Relaxed structures: amorphous Hf52Si32La16 oxide

A learned potential made each cell by melting and quenching, and DFT then relaxed it at 0 K.

A cell of the glass, with its volume free (Hf18La6O67Si11), relaxed in r2SCAN+rVV10:
102
Lattice="11.0406 0 0 0 11.0406 0 0 0 11.0406" pbc="T T T"
O 10.561 3.282 0.1
Hf 6.339 3.096 0.156
O 8.203 4.344 0.209
O 4.801 1.39 0.339
Si 4.983 10.791 0.441
O 0.94 8.455 0.683
O 0.908 0.413 0.762
O 2.164 3.282 0.924
Hf 2.705 1.287 1.021
O 7.374 6.655 0.994
O 3.679 5.972 1.114
O 3.555 10.368 1.107
O 6.336 10.443 1.233
O 9.901 5.879 1.298
Si 8.355 5.508 1.462
O 9.548 11.017 1.495
Hf 2.698 7.767 1.636
Hf 0.407 4.788 1.722
O 5.169 3.785 1.787
Hf 7.724 0.581 1.934
Hf 0.262 9.838 1.944
O 7.325 2.527 1.97
O 1.62 6.21 2.485
O 3.455 1.58 2.924
La 3.223 4.289 2.929
O 8.006 4.843 2.908
O 9.887 8.675 2.882
O 0.793 3.138 3.02
O 4.197 7.756 3.007
O 1.655 8.943 3.16
O 0.616 0.45 3.317
Hf 6.34 3.648 3.425
O 10.641 5.302 3.68
O 6.143 1.279 3.769
O 8.364 10.775 3.764
Si 0.179 1.903 3.885
O 9.585 2.203 4.024
Si 4.53 1.446 4.158
O 5.645 5.67 4.222
Si 9.291 9.462 4.154
Si 4.492 6.875 4.289
O 4.606 3.049 4.649
Hf 9.255 4.283 4.578
La 0.533 7.26 4.577
O 3.111 6.145 4.9
O 7.47 3.283 5.046
O 8.476 8.354 5.087
O 10.547 9.763 5.122
O 4.089 0.343 5.241
Hf 7.889 1.268 5.273
La 1.705 10.542 5.343
O 0.763 1.846 5.413
O 4.985 7.767 5.581
O 8.429 5.721 5.731
O 1.972 8.303 6.142
O 7.519 10.472 6.109
O 10.292 3.96 6.286
Hf 6.573 6.451 6.318
Si 8.165 9.057 6.539
O 9.151 1.554 6.744
O 6.563 1.629 6.906
Hf 3.336 7.094 6.902
O 4.935 5.61 7.118
O 6.893 8.27 7.151
La 5.424 10.488 7.175
Hf 10.992 2.31 7.283
O 10.805 6.722 7.362
O 1.272 0.423 7.617
La 4.843 3.265 7.611
Hf 9.479 5.356 7.566
O 9.318 9.17 7.665
O 1.965 2.835 7.893
O 3.911 1.027 8.022
O 7.486 5.882 8.034
O 3.984 8.729 8.059
Si 2.384 1.289 8.385
Hf 7.942 1.659 8.566
O 2.625 6.384 8.608
O 10.946 4.065 8.804
O 7.609 10.712 8.85
O 8.588 3.607 8.852
O 10.127 1.52 8.964
Si 8.754 9.591 9.176
O 6.202 2.446 9.305
O 3.56 4.019 9.593
La 0.533 7.339 9.569
Si 4.405 8.596 9.621
O 9.496 5.815 9.718
O 5.463 7.358 9.699
O 8.158 8.269 9.845
Hf 1.64 3.676 9.936
O 2.168 1.548 9.99
Hf 7.328 6.487 10.008
O 5.026 10.041 10.004
O 10.019 10.111 10.039
Si 9.583 4.15 10.058
Hf 4.025 5.842 10.262
O 5.864 4.941 10.353
O 3.256 8.013 10.599
O 1.226 5.456 10.85
Hf 10.191 0.95 10.85
O 8.146 1.486 10.873

A cell of the glass, with its volume free (Hf18La4O64Si11), relaxed in r2SCAN+rVV10:
97
Lattice="10.8295 0 0 0 10.8295 0 0 0 10.8295" pbc="T T T"
O 2.046 5.246 0.045
Si 5.525 7.665 0.061
O 2.274 2.414 0.199
O 8.595 7.679 0.214
O 4.717 6.276 0.329
O 6.684 10.478 0.258
O 3.006 10.583 0.811
O 7.938 3.369 1.077
Hf 6.909 1.643 1.25
Si 1.246 10.046 1.151
La 0.408 4.294 1.261
O 10.712 6.85 1.396
O 6.211 8.247 1.4
O 8.67 0.721 1.488
O 4.897 1.239 1.624
Si 9.1 6.926 1.578
Hf 8.121 9.585 1.613
O 10.406 9.81 1.598
Hf 4.877 9.955 1.556
O 1.826 8.631 1.711
Hf 3.876 5.254 1.905
O 1.223 0.675 1.999
Hf 2.988 1.764 1.972
O 8.605 5.512 2.085
O 5.53 4.237 2.275
O 2.033 6.155 2.414
Si 1.039 7.43 2.431
O 2.678 3.677 2.509
O 6.596 10.377 2.743
O 8.667 7.96 2.763
Hf 10.23 0.694 2.874
Hf 7.342 4.199 3.041
O 10.328 2.714 3.071
O 7.103 2.139 3.315
O 3.982 9.583 3.274
O 4.201 6.328 3.57
O 10.797 5.166 3.663
O 0.538 7.63 3.937
O 8.861 10.405 3.858
O 3.064 1.147 4.038
Si 10.287 3.771 4.329
O 6.884 5.839 4.349
Hf 7.021 0.462 4.493
Si 3.796 10.586 4.513
O 0.317 0.43 4.67
O 8.77 4.145 4.719
La 2.054 5.656 4.716
La 9.117 6.811 4.794
O 5.215 0.132 5.171
O 4.103 4.369 5.249
Hf 5.219 6.295 5.296
O 0.609 3.543 5.447
O 8.488 1.446 5.644
O 2.83 9.98 5.715
O 6.386 3.011 5.895
O 7.845 9.567 5.921
Hf 9.748 10.509 5.859
O 3.255 7.35 6.043
La 1.81 1.719 6.144
O 10.459 8.576 6.247
O 5.953 7.86 6.275
Si 4.95 3.621 6.417
Si 7.631 2.315 6.76
Si 3.069 8.759 6.813
Si 7.182 8.564 7.049
O 5.45 5.044 7.145
O 10.619 0.922 7.187
O 4.015 2.604 7.242
O 8.234 7.299 7.39
O 6.81 1.122 7.472
O 8.493 3.162 7.788
Si 0.067 8.457 7.81
O 1.707 8.823 7.85
O 4.083 9.34 7.931
O 1.777 3.782 8.373
O 6.973 9.393 8.4
O 10.783 6.961 8.471
O 2.011 0.872 8.568
O 3.362 6.245 8.644
O 10.027 9.598 8.567
Hf 6.258 0.258 9.116
Hf 0.06 0.589 9.115
Hf 5.198 5.48 9.132
Hf 1.59 5.604 9.06
Hf 3.186 2.593 9.281
Hf 8.522 6.562 9.295
O 7.296 4.995 9.351
O 4.363 0.776 9.509
Hf 3.047 10.075 9.514
O 6.383 7.223 9.6
Hf 8.507 3.369 9.832
O 4.643 3.782 9.871
O 7.081 1.899 10.008
O 9.795 5.072 10.049
O 10.108 2.101 10.069
O 1.076 10.036 10.328
O 4.427 8.846 10.584

A cell of the glass, with its volume free (Hf18La6O67Si11), relaxed in r2SCAN+rVV10:
102
Lattice="11.0372 0 0 0 11.0372 0 0 0 11.0372" pbc="T T T"
La 4.547 1.925 0.125
La 0.088 10.536 0.138
O 1.741 8.172 0.205
O 1.963 3.18 0.365
O 8.249 6.905 0.4
O 7.567 4.404 0.708
Hf 9.664 5.46 0.705
O 6.12 0.492 0.764
O 8.604 1.021 0.98
Si 8.222 2.728 0.971
O 9.753 3.347 0.957
O 4.679 4.048 1.092
O 0.443 5.201 1.543
O 10.336 7.362 1.732
O 2.897 5.78 1.835
Hf 6.807 6.073 1.803
Hf 0.525 3.083 1.941
Hf 1.368 7.08 1.925
O 9.138 9.731 1.91
O 0.062 1.127 2.195
O 3.451 9.159 2.338
Hf 7.326 0.305 2.438
O 3.87 1.975 2.367
O 7.501 2.554 2.504
O 8.739 5.291 2.607
O 5.223 7.169 2.605
Si 9.221 8.221 2.58
O 0.864 9.602 2.56
Hf 3.638 4.108 2.82
O 7.774 7.588 2.838
O 6.163 9.701 2.848
Si 4.878 8.746 2.915
O 1.838 3.327 3.406
O 5.835 4.865 3.383
Hf 10.417 10.733 3.424
O 10.236 3.346 3.631
O 5.936 1.111 3.763
Si 4.324 1.366 3.789
Si 9.467 4.74 3.934
O 1.589 7.477 3.866
Hf 2.292 9.621 4.014
O 8.529 0.076 4.099
O 9.889 8.561 4.091
O 3.389 0.238 4.372
Hf 6.625 3.104 4.371
O 4.565 8.534 4.547
O 4.481 2.811 4.635
O 10.53 5.748 4.592
O 3.446 5.119 4.654
Hf 5.025 6.5 4.695
O 0.684 11.008 4.908
O 8.269 4.347 4.998
Hf 0.199 7.468 5.33
La 7.025 9.394 5.343
La 0.463 2.539 5.465
O 6.766 6.975 5.503
O 1.681 8.925 5.865
O 5.805 4.576 5.981
O 6.986 2.074 6.058
Hf 3.903 4.163 6.344
O 2.497 2.674 6.533
O 3.973 6.657 6.491
O 5.754 10.776 6.452
Hf 7.504 5.441 6.686
O 10.276 8.892 6.755
O 9.365 6.565 6.898
O 1.169 6.54 6.985
O 10.77 0.943 7.086
Si 6.126 1.152 7.081
Hf 0.808 10.301 7.097
O 4.693 1.987 7.399
O 10.799 3.877 7.381
O 2.554 0.165 7.513
Si 2.745 6.532 7.514
Si 3.104 1.639 7.647
Si 9.175 8.108 7.645
O 7.704 8.69 7.598
O 7.824 3.906 7.947
O 3.001 4.989 8.026
Hf 10.609 5.582 8.319
O 6.912 0.963 8.49
La 9.432 2.175 8.525
O 6.858 6.18 8.459
O 2.913 7.519 8.826
O 0.874 9.227 8.973
O 2.755 2.286 9.107
O 9.427 7.62 9.162
O 5.148 3.827 9.565
Hf 6.949 4.45 9.726
O 0.818 6.405 9.682
Si 1.522 7.904 9.664
O 9.345 10.874 9.675
O 9.491 4.856 9.784
Hf 7.344 7.637 9.815
O 0.168 1.769 10.018
Hf 7.508 0.171 10.251
Si 1.71 1.951 10.338
O 6.745 9.391 10.275
O 7.612 2.481 10.426
La 3.686 5.384 10.568
O 5.94 6.31 10.865
O 2.269 0.589 10.988
